Relaxed crystal structures

SrHfO3 (R-3c), relaxed in r2SCAN:
{"group": "R-3c", "cell": {"a": 5.801, "c": 14.103}, "sites": [["Sr", "6a", 0, 0, 0.25], ["Hf", "6b", 0, 0, 0], ["O", "18e", 0.5631, 0, 0.25]]}

LaLuO3 (R3c), relaxed in r2SCAN:
{"group": "R3c", "cell": {"a": 5.928, "c": 14.79}, "sites": [["La", "6a", 0, 0, 0.285], ["Lu", "6a", 0, 0, 0.0137], ["O", "18b", 0.0697, 0.3557, 0.0818]]}

YbLuO3 (R3c), relaxed in r2SCAN:
{"group": "R3c", "cell": {"a": 5.656, "c": 14.806}, "sites": [["Yb", "6a", 0, 0, 0.286], ["Lu", "6a", 0, 0, 0.0013], ["O", "18b", 0.0404, 0.3707, 0.0608]]}

YbHfO3 (R3c), relaxed in r2SCAN:
{"group": "R3c", "cell": {"a": 5.63, "c": 14.292}, "sites": [["Yb", "6a", 0, 0, 0.272], ["Hf", "6a", 0, 0, -0.0034], ["O", "18b", 0.0751, 0.3481, 0.0678]]}
